Relaxed structures: amorphous Ag15Se60Te25

A learned potential made each cell by melting and quenching, and DFT then relaxed it at 0 K.

A cell of the glass, with its volume free (Ag14Se58Te24), relaxed in r2SCAN+rVV10:
96
Lattice="13.9579 0 0 0 13.9579 0 0 0 13.9579" pbc="T T T"
Ag 12.602 1.898 0.068
Se 8.846 1.615 0.224
Se 7.769 3.715 0.333
Se 6.395 6.46 0.29
Te 8.25 11.798 0.929
Se 4.142 6.384 0.964
Te 2.708 9.68 0.963
Ag 9.713 5.294 1.063
Se 1.885 3.574 1.191
Se 12.229 4.335 1.223
Te 3.503 1.137 1.306
Se 6.253 10.189 1.283
Se 9.618 7.822 1.85
Se 12.707 13.751 1.807
Se 12.249 10.273 1.88
Se 11.985 7.942 2.041
Se 1.826 11.807 2.17
Se 6.773 13.529 2.357
Ag 4.556 12.057 2.785
Te 9.853 2.055 2.875
Se 10.693 13.636 3.086
Se 0.425 0.738 3.227
Te 7.308 4.752 3.241
Se 2.02 4.642 3.25
Se 4.79 2.056 3.38
Se 5.591 7.865 3.459
Te 1.408 8.223 3.475
Ag 13.709 3.363 3.562
Se 0.786 10.664 4.041
Se 8.135 10.687 4.326
Se 7.702 13.031 4.51
Se 11.065 5.339 4.675
Se 3.01 1.562 4.945
Te 4.599 9.78 4.892
Te 5.39 5.782 5.046
Se 3.164 13.152 4.995
Te 11.546 2.828 5.207
Se 8.818 5.788 5.217
Se 11.319 8.873 5.497
Te 13.316 13.57 5.792
Se 7.859 1.9 6.076
Ag 2.654 8.07 6.106
Se 6.875 9.927 6.164
Se 1.732 5.433 6.379
Se 13.054 7.618 6.411
Ag 13.925 3.495 6.507
Se 5.833 2.756 6.581
Se 4.366 12.47 6.874
Se 0.937 1.116 7.111
Ag 6.737 7.119 7.097
Se 0.512 9.37 7.247
Se 10.123 9.472 7.433
Se 3.284 4.379 7.727
Se 8.648 12.603 7.696
Se 9.372 2.956 7.822
Se 12.285 12.205 7.884
Ag 4.546 1.208 8.137
Te 9.269 7.118 8.227
Te 4.221 7.446 8.363
Te 10.659 0.135 8.559
Te 12.317 4.358 8.662
Se 7.865 4.381 8.8
Te 2.255 12.187 8.782
Se 6.802 13.319 8.925
Se 5.047 9.711 9.196
Ag 1.213 8.319 9.431
Ag 7.358 8.599 9.491
Se 0.388 5.668 9.815
Se 2.13 4.088 9.904
Se 3.236 0.19 10.091
Ag 0.992 1.626 10.098
Se 12.418 2.285 10.07
Te 12 8.014 10.208
Ag 2.857 10.251 10.721
Te 8.981 10.487 10.716
Te 13.819 12.334 10.673
Se 7.611 3.645 11.128
Se 5.605 4.832 11.127
Ag 9.956 13.819 11.172
Te 7.395 12.719 11.401
Se 2.513 7.699 11.565
Ag 13.727 9.716 11.569
Se 6.181 6.984 11.905
Te 10.989 6.496 12.274
Se 10.475 2.071 12.465
Te 13.32 5.041 12.948
Se 0.984 1.349 12.956
Se 5.61 9.913 13.012
Te 3.547 11.689 12.974
Se 0.865 12.959 13.041
Te 9.075 9.047 13.284
Se 11.094 12.592 13.273
Se 5.085 1.491 13.501
Se 3.365 4.61 13.544
Te 0.801 7.782 13.492
Se 11.628 10.365 13.479

A cell of the glass, with its volume free (Ag16Se62Te26), relaxed in r2SCAN+rVV10:
104
Lattice="14.3782 0 0 0 14.3782 0 0 0 14.3782" pbc="T T T"
Se 6.871 2.48 0.14
Se 2.822 6.036 0.263
Se 7.774 13.194 0.325
Se 2.739 1.872 0.419
Se 9.035 0.775 0.7
Se 9.897 7.241 1.101
Se 0.707 1.044 1.231
Se 10.171 9.634 1.185
Te 10.369 3.569 1.333
Ag 7.158 6.428 1.387
Te 6.694 9.265 1.537
Se 11.239 12.494 1.777
Se 14.045 4.123 1.935
Te 4.536 5.083 1.909
Se 4.447 10.453 1.879
Te 13.986 6.652 2.246
Te 2.553 8.784 2.153
Se 5.225 0.007 2.612
Te 13.988 11.886 2.672
Se 7.854 4.58 3.232
Se 12.116 1.606 3.4
Se 6.902 12.959 3.408
Te 10.346 14.222 3.512
Te 11.078 6.585 3.61
Ag 14.248 0.154 3.848
Se 5.427 1.939 3.924
Se 7.594 9.433 3.898
Se 1.741 2.57 4.013
Se 3.158 5.539 4.021
Te 12.156 10.186 3.997
Se 1.8 11.428 4.043
Se 3.638 7.848 4.489
Se 8.748 5.962 4.881
Ag 6.556 7.617 5.377
Te 5.851 11.572 5.389
Te 3.525 1.531 5.603
Se 14.291 2.95 5.56
Se 8.671 1.684 5.736
Se 11.05 12.87 5.677
Se 1.504 13.166 5.694
Se 13.348 9.318 6.009
Te 0.381 6.815 6.12
Ag 13.396 13.692 6.428
Te 11.967 6.305 6.453
Te 6.354 3.836 6.644
Ag 3.503 4.04 6.931
Se 11.752 3.815 6.989
Ag 9.11 4.074 7.043
Se 5.788 13.462 7.043
Ag 2.974 7.96 7.111
Se 0.869 4.388 7.194
Se 5.373 6.157 7.154
Se 8.681 10.744 7.282
Te 10.022 0.412 7.394
Se 5.075 9.537 7.596
Te 1.263 10.996 7.655
Ag 7.13 8.047 8.417
Te 7.999 12.767 8.447
Se 13.631 1.009 8.526
Se 12.921 11.591 8.745
Se 10.925 8.518 8.76
Se 8.702 5.956 9.01
Ag 5.916 2.868 9.164
Se 2.704 12.288 9.302
Te 2.689 1.485 9.413
Se 8.516 1.724 9.415
Ag 12.062 2.879 9.518
Se 2.115 7.424 9.548
Se 0.506 9.174 9.539
Se 3.268 3.9 9.726
Se 5.039 0.541 9.946
Se 12.414 7.266 9.993
Te 5.012 10.705 9.979
Te 10.579 10.826 10.07
Te 13.891 13.549 10.238
Se 7.174 4.876 10.499
Se 5.336 6.428 10.489
Se 7.546 9.624 10.604
Te 11.164 5.133 10.985
Se 10.127 1.642 11.17
Se 13.661 4.477 11.242
Ag 3.578 8.737 11.34
Ag 1.516 11.027 11.35
Se 1.479 0.986 11.595
Se 10.705 13.79 11.596
Ag 5.944 1.324 12.232
Se 12.011 10.49 12.17
Te 7.201 13.296 12.203
Se 7.621 8.369 12.621
Ag 2.912 13.334 12.583
Se 5.505 7.27 12.709
Se 5.076 11.965 12.734
Se 0.712 7.475 12.786
Se 4.995 3.491 13.177
Te 2.162 3.939 13.23
Se 9.912 10.444 13.437
Se 2.035 9.321 13.474
Ag 13.871 4.009 13.741
Se 0.752 12.084 13.654
Se 11.761 2.568 13.804
Se 14.078 14.251 13.785
Te 8.396 4.459 13.926
Te 12.923 7.436 14.183
Ag 11.442 14.307 14.253

A cell of the glass, with its volume free (Ag14Se58Te24), relaxed in r2SCAN+rVV10:
96
Lattice="13.9028 0 0 0 13.9028 0 0 0 13.9028" pbc="T T T"
Se 2.917 3.363 0.135
Se 6.022 6.373 0.076
Se 13.027 10.179 0.111
Se 1.07 13.415 0.138
Ag 3.907 0.939 0.24
Se 6.441 2.292 0.378
Te 10.458 1.681 0.806
Se 4.582 12.339 0.843
Se 2.02 7.388 0.985
Te 8.159 8.322 1.105
Se 12.085 8.282 1.186
Se 10.764 5.358 1.401
Te 13.161 4.581 1.599
Ag 13.066 12.358 1.741
Te 10.417 13.005 1.892
Se 2.832 11.537 2.097
Se 10.338 9.317 2.352
Se 12.563 2.263 2.545
Te 7.861 3.449 2.503
Se 6.423 12.784 2.462
Se 2.744 1.29 2.603
Te 5.145 4.677 3.214
Te 2.305 5.231 3.171
Se 0.757 8.862 3.205
Ag 3.311 9.153 3.194
Se 5.848 9.034 3.36
Se 8.374 6.17 3.667
Te 4.713 1.598 4.131
Ag 13.716 6.509 4.199
Se 0.089 13.306 4.185
Ag 9.772 0.176 4.438
Se 5.245 12.813 4.427
Te 10.779 5.693 4.506
Se 8.74 11.252 4.467
Se 7.907 1.968 4.564
Te 1.481 3.025 4.903
Ag 11.472 2.681 5.083
Ag 6.2 6.252 5.168
Se 0.262 10.171 5.186
Te 3.458 7.257 5.383
Se 10.712 10.345 5.352
Te 6.405 10.104 5.598
Se 12.164 13.86 5.61
Te 1.909 12.937 6.149
Te 13.408 4.517 6.259
Ag 3.663 2.925 6.523
Se 13.809 8.404 6.648
Se 7.348 7.955 6.773
Se 3.828 9.39 6.765
Se 10.6 5.861 7.065
Ag 9.998 8.339 7.073
Te 9.454 3.045 7.207
Se 1.578 1.211 7.376
Se 2.771 5.505 7.389
Te 11.44 11.797 7.373
Se 8.813 0.469 7.47
Te 6.565 4.695 7.872
Se 5.55 2.421 8.124
Se 4.691 12.389 8.308
Te 12.815 2.006 8.638
Ag 5.773 8.905 8.705
Se 7.748 11.002 8.677
Ag 2.162 11.53 8.672
Se 4.495 6.064 8.834
Te 1.421 8.881 8.765
Se 9.988 10.135 9.007
Se 10.625 3.092 9.536
Se 12.754 13.587 9.896
Te 8.054 0.687 9.973
Se 12.26 7.228 10.339
Se 1.25 13.544 10.265
Se 1.843 3.799 10.402
Te 12.997 9.638 10.386
Te 5.533 12.872 10.618
Se 7.825 4.44 10.877
Se 8.505 7.837 10.905
Se 9.703 13.02 11.029
Se 5.067 9.277 11.159
Ag 7.895 10.518 11.276
Ag 5.772 2.977 11.449
Se 2.888 8.38 11.41
Se 4.182 0.925 11.494
Se 13.777 4.25 11.603
Te 6.204 6.698 11.562
Se 1.377 11.96 12.007
Se 3.442 4.477 12.064
Se 13.76 6.507 12.105
Se 11.857 0.88 12.506
Se 11.294 10.526 12.463
Se 9.112 4.502 12.867
Te 10.006 6.954 12.868
Se 0.157 1.468 13.103
Se 8.048 0.9 13.213
Ag 9.074 12.103 13.502
Se 2.638 9.297 13.642
Se 7.202 10.311 13.794

A cell of the glass, with its volume free (Ag16Se62Te26), relaxed in r2SCAN+rVV10:
104
Lattice="14.4003 0 0 0 14.4003 0 0 0 14.4003" pbc="T T T"
Se 8.07 4.443 0.206
Te 2.418 8.267 0.224
Se 4.561 5.658 0.252
Se 3.035 3.839 0.379
Se 14.008 2.517 0.503
Se 0.399 6.377 0.478
Se 11.752 5.508 0.985
Te 10.177 3.542 1.11
Te 4.292 1.784 1.194
Te 1.16 10.646 1.257
Se 5.864 10.061 2.015
Se 9.505 12.286 2.127
Ag 6.242 5.093 2.216
Se 12.219 9.248 2.183
Ag 10.425 7.269 2.358
Se 7.886 7.319 2.572
Te 4.641 12.248 2.586
Te 8.176 0.132 2.819
Se 11.817 0.583 2.791
Se 13.375 2.244 2.839
Se 13.206 12.886 2.983
Se 13.82 7.8 3.235
Se 7.086 2.885 3.427
Se 2.322 3.446 3.383
Se 2.375 5.769 3.672
Se 1.445 8.899 3.694
Se 9.268 3.569 3.847
Te 1.045 13.701 3.815
Se 9.459 10.909 4.046
Te 7.379 9.23 4.133
Se 6.456 13.208 4.145
Se 4.625 6.234 4.17
Te 4.49 1.026 5.129
Te 10.566 6.65 5.221
Ag 1.092 10.787 5.49
Se 3.755 10.814 5.622
Se 2.639 2.799 5.681
Te 12.757 10.312 5.692
Te 11.536 12.856 5.668
Se 10.71 1.889 6.014
Ag 6.362 2.929 6.035
Te 13.199 6.351 6.018
Ag 8.521 4.934 6.182
Se 9.452 8.713 6.321
Se 14.131 1.884 6.595
Te 4.782 5.204 6.608
Ag 3.583 13.337 6.623
Te 0.766 13.299 6.665
Se 6.859 6.843 6.785
Se 8.823 2.597 7.329
Se 1.686 8.115 7.48
Se 7.174 10.752 7.644
Se 8.105 12.927 7.551
Te 3.875 9.296 7.67
Se 12.228 1.32 7.827
Se 0.522 3.796 7.894
Se 10.379 12.67 7.973
Se 12.244 9.543 8.055
Se 12.991 5.045 8.279
Ag 9.867 4.558 8.677
Se 3.936 3.007 8.788
Te 4.527 13.175 9.264
Ag 1.535 6.439 9.444
Se 10.637 6.911 9.402
Se 14.044 10.233 9.402
Se 0.196 13.961 9.449
Te 6.269 2.078 9.562
Te 7.392 6.97 9.625
Se 3.161 11.048 9.584
Se 7.258 10.167 9.917
Se 9.477 1.174 10.141
Se 4.94 7.157 10.168
Se 13.292 12.213 10.402
Te 2.851 4.329 10.727
Ag 13.263 1.673 10.786
Ag 2.492 14.29 10.761
Se 7.099 4.027 10.916
Ag 6.75 12.565 10.903
Te 10.953 3.2 11.026
Se 11.73 6.184 11.348
Ag 4.791 9.59 11.301
Se 14.039 7.287 11.393
Se 9.817 13.742 11.56
Te 1.378 2.232 11.831
Ag 5.115 5.233 12.194
Se 2.267 8.456 12.174
Se 9.841 10.401 12.286
Se 8.099 6.96 12.4
Se 0.419 5.472 12.758
Se 12.562 14.239 12.879
Te 5.182 1.175 12.991
Ag 7.783 2.386 12.99
Se 6.583 8.508 13.286
Se 4.519 11.347 13.307
Se 0.707 11.609 13.307
Te 2.727 13.184 13.311
Se 11.788 11.027 13.41
Ag 11.365 2.062 13.529
Ag 10.503 7.166 13.594
Te 6.649 13.141 13.61
Se 9.084 0.107 13.7
Se 12.561 8.897 14.2
Se 0.022 0.245 14.342
Te 8.144 10.358 14.349

A cell of the glass, with its volume free (Ag14Se58Te24), relaxed in r2SCAN+rVV10:
96
Lattice="13.9574 0 0 0 13.9574 0 0 0 13.9574" pbc="T T T"
Se 2.88 1.165 0.204
Se 7.398 0.849 0.316
Te 0.38 10.831 0.323
Se 4.914 9.818 0.637
Se 4.766 12.177 0.551
Te 11.938 7.406 0.782
Se 6.181 2.766 1.155
Se 12.859 2.669 1.287
Te 10.819 12.756 1.553
Se 13.335 12.904 1.568
Se 3.661 6.55 1.927
Ag 11.852 4.936 1.982
Te 0.026 8.812 2.211
Ag 10.806 1.449 2.477
Se 9.112 5.287 2.512
Se 7.832 8.759 2.714
Se 0.701 2.582 2.753
Se 5.167 4.997 2.809
Se 4.819 12.972 2.792
Ag 4.147 8.889 3.035
Se 7.788 13.81 3.098
Te 2.294 12.516 3.165
Se 3.805 3.214 3.629
Se 9.501 3.42 3.939
Se 10.712 11.394 3.871
Se 0.197 6.129 4.023
Te 9.407 7.379 4.212
Se 2.151 10.211 4.191
Te 7.248 2.3 4.478
Se 12.91 11.043 4.49
Te 6.349 9.746 4.559
Se 11.826 0.91 4.917
Se 12.354 4.856 4.85
Te 13.744 2.561 5.231
Se 8.199 12.712 5.17
Se 5.179 7.669 5.391
Se 4.883 0.637 5.555
Te 2.773 4.553 5.607
Se 0.635 7.629 5.846
Te 2.304 13.781 5.87
Ag 7.415 6.616 6.343
Se 9.473 9.684 6.302
Ag 9.681 0.594 6.502
Se 6.117 12.831 6.544
Se 6.794 4.051 6.611
Se 11.79 8.662 6.595
Te 13.352 12.722 6.59
Se 9.688 5.667 7.427
Se 3.875 9.538 7.503
Se 1.631 6.455 7.59
Se 3.869 3.538 7.722
Te 8.922 2.987 7.787
Se 8.08 8.96 8.001
Te 0.388 10.475 8.069
Se 11.474 7.187 8.318
Se 11.818 2.437 8.387
Ag 7.536 0.165 8.5
Se 2.12 0.443 8.606
Se 1.833 2.797 8.658
Se 2.763 11.256 8.804
Se 9.82 12.92 8.755
Se 4.943 8.038 9.026
Ag 13.416 0.428 9.193
Ag 0.259 5.369 9.492
Ag 8.236 6.45 9.476
Se 5.823 1.677 9.706
Ag 8.164 11.001 9.716
Se 5.567 11.806 9.843
Se 11.866 4.268 9.872
Se 3.357 6.555 10.2
Se 13.188 11.783 10.249
Se 6.038 5.4 10.33
Ag 7.886 3.202 10.41
Se 1.481 8.054 10.485
Te 11.027 9.256 10.798
Te 9.704 0.269 10.977
Ag 5.238 9.578 11.2
Te 5.563 13.774 11.44
Se 1.666 4.126 11.489
Ag 1.644 11.678 11.549
Se 13.777 1.366 11.744
Se 9.419 7.39 11.651
Te 2.435 0.361 11.755
Se 11.62 3.781 12.171
Te 12.066 13.416 12.275
Te 2.733 9.269 12.498
Se 8.355 11.073 12.5
Se 13.357 7.156 12.579
Te 9.077 4.159 12.678
Se 6.15 5.829 12.653
Te 7.252 8.657 12.859
Se 10.617 10.528 13.003
Ag 3.673 6.531 13.182
Te 4.332 3.189 13.366
Te 1.111 5.479 13.557
Se 9.514 1.826 13.93

A cell of the glass, with its volume free (Ag16Se62Te26), relaxed in r2SCAN+rVV10:
104
Lattice="14.3618 0 0 0 14.3618 0 0 0 14.3618" pbc="T T T"
Se 11.674 0.577 0.15
Se 2.757 2 0.252
Se 6.249 5.422 0.295
Se 6.757 1.14 0.607
Se 8.485 11.568 0.793
Se 4.493 13.039 0.879
Se 3.428 7.498 1.049
Ag 0.609 3.066 1.087
Se 7.455 7.312 1.072
Se 14.179 8.913 1.074
Te 12.704 6.531 1.197
Se 3.459 10.982 1.248
Se 14.051 12.085 1.151
Se 10.205 4.003 1.35
Se 0.5 14.337 1.367
Se 2.869 5.247 1.489
Se 10.522 1.588 1.883
Te 6.872 12.804 2.156
Se 5.584 1.805 2.516
Ag 5.141 4.461 2.816
Se 11.308 10.484 2.859
Se 10.348 8.358 3.2
Se 6.174 10.433 3.206
Te 13.514 2.919 3.409
Se 2.484 11.051 3.411
Se 13.671 5.935 3.455
Se 14.264 0.344 3.64
Ag 0.767 8.918 3.595
Te 9.978 4.75 3.82
Se 7.515 1.761 4.133
Se 7.472 5.111 4.202
Se 13.125 10.537 4.431
Te 11.352 13.953 4.398
Se 4.287 6.348 4.619
Se 4.566 10.939 4.798
Se 9.083 12.72 4.755
Se 1.146 3.658 4.855
Se 3.693 0.641 4.964
Ag 6.494 7.54 4.991
Ag 12.636 7.859 4.957
Ag 10.546 2.219 5.145
Te 8.659 9.176 5.155
Se 4.367 2.791 5.449
Se 7.592 14.293 5.703
Se 1.268 7.794 6.085
Ag 6.892 3.19 6.233
Se 12.967 13.574 6.45
Se 12.053 5.036 6.736
Te 1.649 10.248 6.749
Se 0.652 2.394 6.764
Se 9.201 7.403 6.893
Ag 5.666 12.736 6.986
Se 3.311 13.823 7.041
Te 3.486 6.319 7.087
Se 7.309 10.794 7.262
Se 9.179 2.431 7.383
Ag 13.45 10.994 7.353
Te 11.568 8.193 7.527
Te 5.579 8.961 7.508
Ag 2.833 3.671 7.631
Se 12.386 0.944 7.89
Te 6.293 5.25 7.905
Se 10.935 10.64 8.019
Ag 14.202 4.389 8.148
Te 10.534 4.234 8.595
Se 3.588 1.29 8.819
Te 14.348 7.018 8.946
Te 6.153 0.789 9.035
Se 8.724 13.656 9.212
Se 4.126 11.705 9.405
Ag 2.022 10.086 9.579
Se 6.451 8.008 9.76
Te 11.22 0.06 10.112
Se 14.178 11.555 10.058
Te 2.438 7.415 10.192
Te 0.886 13.833 10.163
Se 5.972 4.235 10.272
Se 3.694 3.535 10.405
Se 0.571 3.449 10.544
Ag 11.393 11.421 10.478
Se 8.017 11.901 10.637
Te 9.675 8.619 10.76
Se 12.892 6.301 10.968
Se 6.164 0.885 11.583
Te 13.328 1.967 11.828
Se 5.381 8.716 11.826
Te 3.694 11.563 11.804
Te 9.09 2.51 11.918
Te 12.186 8.589 11.906
Ag 6.307 6.12 12.129
Se 9.022 6.474 12.078
Ag 1.444 5.614 12.228
Se 2.259 13.718 12.309
Se 11.377 3.634 12.442
Te 6.453 12.701 12.577
Te 9.827 14.145 12.896
Se 11.22 11.506 13.113
Se 6.865 10.013 13.22
Se 13.495 12.146 13.221
Te 3.537 4.133 13.488
Te 1.618 8.29 13.782
Se 13.85 4.949 14.05
Ag 7.924 3.488 14.195
Se 9.497 7.016 14.346
